Relaxed surfaces of Sb3Y4Bi (P63/mmc)

Miller indices refer to the conventional cell with roughly a = 4.4 Å, c = 29.2 Å. A slab's termination, or an adsorbate's site, needn't be the most stable one. Unless it was free, the lattice is the bulk crystal's, which may come from another functional.

A (1 1 -2 16) slab (12 Bi, 36 Sb and 48 Y atoms), relaxed in RPBE with the first 48 atoms held:
96
Lattice="7.6943 0 0 0 46.1091 0 0 0 22.575" pbc="T T F"
Sb 3.809 4.237 6.421
Sb 6.344 9.936 6.371
Bi 1.044 15.837 6.414
Sb 3.885 27.291 6.421
Sb 1.35 32.991 6.371
Bi 6.65 38.892 6.414
Sb 6.415 21.616 6.483
Sb 1.279 44.671 6.483
Y 4.946 7.137 6.726
Y 7.408 12.834 6.689
Y 2.748 30.191 6.726
Y 0.286 35.889 6.689
Y 2.398 1.457 6.784
Y 0.101 18.851 6.821
Y 5.296 24.512 6.784
Y 7.593 41.906 6.821
Sb 2.468 8.248 7.81
Bi 4.924 14.084 7.847
Sb 5.226 31.303 7.81
Bi 2.77 37.139 7.847
Sb 7.598 2.549 7.85
Y 3.932 10.994 7.943
Sb 2.632 19.891 7.896
Sb 0.096 25.604 7.85
Y 3.762 34.049 7.943
Sb 5.062 42.946 7.896
Y 1.397 5.297 8.007
Y 3.625 16.945 8.033
Y 1.164 22.663 8.04
Y 6.297 28.352 8.007
Y 4.07 40 8.033
Y 6.53 45.718 8.04
Y 0 9.363 9.23
Y 0 32.417 9.23
Sb 3.847 0.799 9.33
Y 5.13 3.654 9.297
Sb 6.412 6.525 9.284
Bi 1.282 12.327 9.33
Sb 3.847 23.854 9.33
Y 2.565 26.709 9.297
Sb 1.282 29.58 9.284
Bi 6.412 35.381 9.33
Y 0 15.291 9.429
Sb 6.412 18.128 9.375
Y 5.13 20.999 9.362
Y 0 38.345 9.429
Sb 1.282 41.182 9.375
Y 2.565 44.054 9.362
Y 3.702 7.615 10.733
Y 3.988 30.669 10.734
Sb 2.385 4.818 10.823
Sb 0.078 22.162 10.847
Sb 5.305 27.872 10.821
Sb 7.616 45.216 10.847
Y 1.234 1.937 10.853
Bi 5.098 10.593 10.861
Sb 2.603 16.439 10.865
Y 1.277 19.285 10.885
Y 6.459 24.99 10.853
Bi 2.591 33.649 10.858
Sb 5.091 39.493 10.866
Y 6.417 42.339 10.886
Y 3.812 13.558 10.969
Y 3.88 36.614 10.969
Y 4.947 0.292 12.069
Y 7.347 6.023 12.091
Y 0.056 11.955 12.14
Y 5.268 17.655 12.088
Y 2.747 23.347 12.068
Y 0.338 29.077 12.088
Y 7.629 35.009 12.142
Y 2.425 40.709 12.089
Sb 6.395 3.066 12.211
Sb 3.786 20.401 12.242
Sb 1.296 26.121 12.21
Sb 3.908 43.455 12.241
Bi 1.005 8.866 12.259
Sb 6.318 14.704 12.272
Bi 6.677 31.921 12.261
Sb 1.373 37.757 12.272
Y 3.872 4.092 13.316
Y 6.267 21.476 13.348
Y 3.818 27.147 13.315
Y 1.428 44.531 13.349
Y 1.093 15.8 13.391
Y 6.601 38.855 13.392
Y 3.489 10.086 13.46
Y 4.191 33.143 13.462
Sb 2.528 1.316 13.685
Bi 4.792 7.098 13.743
Sb 7.658 18.694 13.727
Sb 5.165 24.372 13.683
Bi 2.892 30.153 13.74
Sb 0.036 41.749 13.728
Sb 2.444 12.991 13.778
Sb 5.244 36.047 13.779

A (1 1 -2 16) slab with CO added as an adsorbate (12 Bi, 1 C, 1 O, 36 Sb and 48 Y atoms), relaxed in RPBE with the first 48 atoms held:
98
Lattice="7.6943 0 0 0 46.1091 0 0 0 22.575" pbc="T T F"
Sb 3.809 4.237 6.421
Sb 6.344 9.936 6.371
Bi 1.044 15.837 6.414
Sb 3.885 27.291 6.421
Sb 1.35 32.991 6.371
Bi 6.65 38.892 6.414
Sb 6.415 21.616 6.483
Sb 1.279 44.671 6.483
Y 4.946 7.137 6.726
Y 7.408 12.834 6.689
Y 2.748 30.191 6.726
Y 0.286 35.889 6.689
Y 2.398 1.457 6.784
Y 0.101 18.851 6.821
Y 5.296 24.512 6.784
Y 7.593 41.906 6.821
Sb 2.468 8.248 7.81
Bi 4.924 14.084 7.847
Sb 5.226 31.303 7.81
Bi 2.77 37.139 7.847
Sb 7.598 2.549 7.85
Y 3.932 10.994 7.943
Sb 2.632 19.891 7.896
Sb 0.096 25.604 7.85
Y 3.762 34.049 7.943
Sb 5.062 42.946 7.896
Y 1.397 5.297 8.007
Y 3.625 16.945 8.033
Y 1.164 22.663 8.04
Y 6.297 28.352 8.007
Y 4.07 40 8.033
Y 6.53 45.718 8.04
Y 0 9.363 9.23
Y 0 32.417 9.23
Sb 3.847 0.799 9.33
Y 5.13 3.654 9.297
Sb 6.412 6.525 9.284
Bi 1.282 12.327 9.33
Sb 3.847 23.854 9.33
Y 2.565 26.709 9.297
Sb 1.282 29.58 9.284
Bi 6.412 35.381 9.33
Y 0 15.291 9.429
Sb 6.412 18.128 9.375
Y 5.13 20.999 9.362
Y 0 38.345 9.429
Sb 1.282 41.182 9.375
Y 2.565 44.054 9.362
Y 3.708 7.615 10.732
Y 3.988 30.676 10.71
Sb 2.391 4.819 10.82
Sb 0.074 22.148 10.841
Y 6.445 24.971 10.844
Sb 5.294 27.871 10.814
Sb 7.619 45.22 10.847
Y 1.237 1.94 10.851
Bi 5.104 10.592 10.857
Sb 2.604 16.432 10.864
Y 1.279 19.277 10.883
Bi 2.597 33.65 10.862
Sb 5.095 39.501 10.866
Y 6.42 42.347 10.883
Y 3.816 13.556 10.969
Y 3.887 36.626 10.963
Y 4.951 0.298 12.068
Y 7.359 6.024 12.087
Y 0.067 11.951 12.142
Y 5.269 17.647 12.088
Y 2.735 23.333 12.065
Y 7.646 35.029 12.134
Y 2.432 40.721 12.088
Sb 6.401 3.069 12.21
Sb 3.785 20.389 12.236
Sb 1.265 26.093 12.178
Y 0.335 29.042 12.173
Bi 6.699 31.95 12.228
Sb 3.913 43.463 12.241
Bi 1.02 8.865 12.26
Sb 6.323 14.696 12.271
Sb 1.384 37.771 12.272
Y 3.879 4.097 13.315
Y 6.27 21.451 13.345
Y 3.826 27.092 13.327
Y 1.433 44.541 13.348
Y 1.096 15.791 13.391
Y 4.235 33.187 13.442
Y 6.613 38.875 13.391
Y 3.506 10.087 13.461
Sb 2.532 1.323 13.683
Bi 4.806 7.099 13.74
Sb 7.663 18.677 13.727
Sb 5.168 24.315 13.679
Sb 0.042 41.762 13.727
Sb 2.454 12.986 13.78
Bi 2.978 30.171 13.754
Sb 5.263 36.071 13.777
C 5.647 28.444 14.129
O 6.646 29.017 14.389

A (1 1 -2 16) slab with CO added as an adsorbate (12 Bi, 1 C, 1 O, 36 Sb and 48 Y atoms), relaxed in RPBE with the first 48 atoms held:
98
Lattice="7.6943 0 0 0 46.1091 0 0 0 22.575" pbc="T T F"
Sb 3.809 4.237 6.421
Sb 6.344 9.936 6.371
Bi 1.044 15.837 6.414
Sb 3.885 27.291 6.421
Sb 1.35 32.991 6.371
Bi 6.65 38.892 6.414
Sb 6.415 21.616 6.483
Sb 1.279 44.671 6.483
Y 4.946 7.137 6.726
Y 7.408 12.834 6.689
Y 2.748 30.191 6.726
Y 0.286 35.889 6.689
Y 2.398 1.457 6.784
Y 0.101 18.851 6.821
Y 5.296 24.512 6.784
Y 7.593 41.906 6.821
Sb 2.468 8.248 7.81
Bi 4.924 14.084 7.847
Sb 5.226 31.303 7.81
Bi 2.77 37.139 7.847
Sb 7.598 2.549 7.85
Y 3.932 10.994 7.943
Sb 2.632 19.891 7.896
Sb 0.096 25.604 7.85
Y 3.762 34.049 7.943
Sb 5.062 42.946 7.896
Y 1.397 5.297 8.007
Y 3.625 16.945 8.033
Y 1.164 22.663 8.04
Y 6.297 28.352 8.007
Y 4.07 40 8.033
Y 6.53 45.718 8.04
Y 0 9.363 9.23
Y 0 32.417 9.23
Sb 3.847 0.799 9.33
Y 5.13 3.654 9.297
Sb 6.412 6.525 9.284
Bi 1.282 12.327 9.33
Sb 3.847 23.854 9.33
Y 2.565 26.709 9.297
Sb 1.282 29.58 9.284
Bi 6.412 35.381 9.33
Y 0 15.291 9.429
Sb 6.412 18.128 9.375
Y 5.13 20.999 9.362
Y 0 38.345 9.429
Sb 1.282 41.182 9.375
Y 2.565 44.054 9.362
Y 3.707 7.616 10.733
Y 3.991 30.669 10.724
Sb 2.391 4.818 10.821
Sb 0.077 22.162 10.845
Sb 5.288 27.875 10.825
Sb 7.618 45.218 10.847
Y 1.236 1.938 10.851
Bi 5.103 10.595 10.857
Sb 2.603 16.438 10.865
Y 1.277 19.286 10.885
Y 6.459 24.992 10.857
Bi 2.592 33.647 10.861
Sb 5.092 39.496 10.866
Y 6.418 42.343 10.884
Y 3.814 13.56 10.969
Y 3.882 36.618 10.965
Y 4.949 0.295 12.068
Y 7.357 6.024 12.087
Y 0.065 11.955 12.142
Y 5.268 17.655 12.089
Y 2.744 23.348 12.07
Y 0.311 29.043 12.067
Y 7.635 35.012 12.14
Y 2.428 40.713 12.088
Sb 6.399 3.068 12.21
Sb 3.785 20.398 12.238
Sb 1.296 26.121 12.216
Sb 3.91 43.458 12.241
Bi 1.018 8.867 12.26
Sb 6.321 14.701 12.271
Bi 6.683 31.912 12.266
Sb 1.376 37.76 12.272
Y 3.878 4.095 13.315
Y 6.264 21.475 13.348
Y 1.431 44.536 13.348
Y 1.093 15.8 13.392
Y 3.826 27.16 13.376
Y 6.608 38.865 13.391
Y 3.504 10.09 13.461
Y 4.211 33.172 13.457
Sb 2.531 1.32 13.682
Bi 4.804 7.1 13.739
Sb 7.658 18.691 13.726
Sb 5.165 24.354 13.676
Bi 2.82 30.215 13.725
Sb 0.039 41.755 13.726
Sb 2.451 12.991 13.779
Sb 5.252 36.06 13.777
C 4.243 28.077 15.66
O 4.476 28.463 16.723

A (1 1 -2 16) slab with CO added as an adsorbate (12 Bi, 1 C, 1 O, 36 Sb and 48 Y atoms), relaxed in RPBE with the first 48 atoms held:
98
Lattice="7.6943 0 0 0 46.1091 0 0 0 22.575" pbc="T T F"
Sb 3.809 4.237 6.421
Sb 6.344 9.936 6.371
Bi 1.044 15.837 6.414
Sb 3.885 27.291 6.421
Sb 1.35 32.991 6.371
Bi 6.65 38.892 6.414
Sb 6.415 21.616 6.483
Sb 1.279 44.671 6.483
Y 4.946 7.137 6.726
Y 7.408 12.834 6.689
Y 2.748 30.191 6.726
Y 0.286 35.889 6.689
Y 2.398 1.457 6.784
Y 0.101 18.851 6.821
Y 5.296 24.512 6.784
Y 7.593 41.906 6.821
Sb 2.468 8.248 7.81
Bi 4.924 14.084 7.847
Sb 5.226 31.303 7.81
Bi 2.77 37.139 7.847
Sb 7.598 2.549 7.85
Y 3.932 10.994 7.943
Sb 2.632 19.891 7.896
Sb 0.096 25.604 7.85
Y 3.762 34.049 7.943
Sb 5.062 42.946 7.896
Y 1.397 5.297 8.007
Y 3.625 16.945 8.033
Y 1.164 22.663 8.04
Y 6.297 28.352 8.007
Y 4.07 40 8.033
Y 6.53 45.718 8.04
Y 0 9.363 9.23
Y 0 32.417 9.23
Sb 3.847 0.799 9.33
Y 5.13 3.654 9.297
Sb 6.412 6.525 9.284
Bi 1.282 12.327 9.33
Sb 3.847 23.854 9.33
Y 2.565 26.709 9.297
Sb 1.282 29.58 9.284
Bi 6.412 35.381 9.33
Y 0 15.291 9.429
Sb 6.412 18.128 9.375
Y 5.13 20.999 9.362
Y 0 38.345 9.429
Sb 1.282 41.182 9.375
Y 2.565 44.054 9.362
Y 3.735 7.614 10.719
Y 3.987 30.669 10.733
Sb 2.403 4.815 10.81
Sb 0.077 22.163 10.847
Sb 5.304 27.872 10.82
Sb 7.613 45.213 10.846
Y 1.225 1.935 10.853
Bi 5.116 10.6 10.858
Sb 2.604 16.442 10.865
Y 1.277 19.288 10.884
Y 6.458 24.992 10.851
Bi 2.59 33.648 10.857
Sb 5.09 39.491 10.865
Y 6.414 42.337 10.885
Y 3.817 13.565 10.966
Y 3.879 36.612 10.969
Y 4.94 0.284 12.07
Y 7.379 6 12.145
Y 0.073 11.963 12.145
Y 5.269 17.657 12.089
Y 2.746 23.348 12.068
Y 0.337 29.077 12.087
Y 7.627 35.007 12.142
Y 2.423 40.705 12.089
Sb 6.38 3.05 12.225
Bi 1.059 8.879 12.248
Sb 3.785 20.403 12.241
Sb 1.295 26.122 12.21
Sb 3.904 43.448 12.242
Sb 6.324 14.706 12.274
Bi 6.675 31.92 12.26
Sb 1.371 37.754 12.272
Y 3.843 4.078 13.316
Y 6.265 21.48 13.348
Y 3.817 27.148 13.315
Y 1.421 44.523 13.348
Y 1.094 15.809 13.393
Y 6.599 38.851 13.392
Y 3.528 10.116 13.465
Y 4.189 33.142 13.461
Sb 2.516 1.302 13.682
Sb 7.658 18.701 13.727
Sb 5.164 24.374 13.683
Bi 2.889 30.153 13.739
Sb 0.032 41.742 13.726
Bi 4.777 7.097 13.755
Sb 2.458 13.007 13.78
Sb 5.242 36.044 13.779
C 0.205 6.275 14.567
O 0.451 6.395 15.688
